Relaxed crystal structures

Sc4TiN5 (R-3m), relaxed in r2SCAN:
{"group": "R-3m", "cell": {"a": 3.133, "c": 38.52}, "sites": [["Ti", "3a", 0, 0, 0], ["N", "6c", 0, 0, 0.0987], ["Sc", "6c", 0, 0, 0.2004], ["N", "6c", 0, 0, 0.3027], ["Sc", "6c", 0, 0, 0.3988], ["N", "3b", 0, 0, 0.5]]}
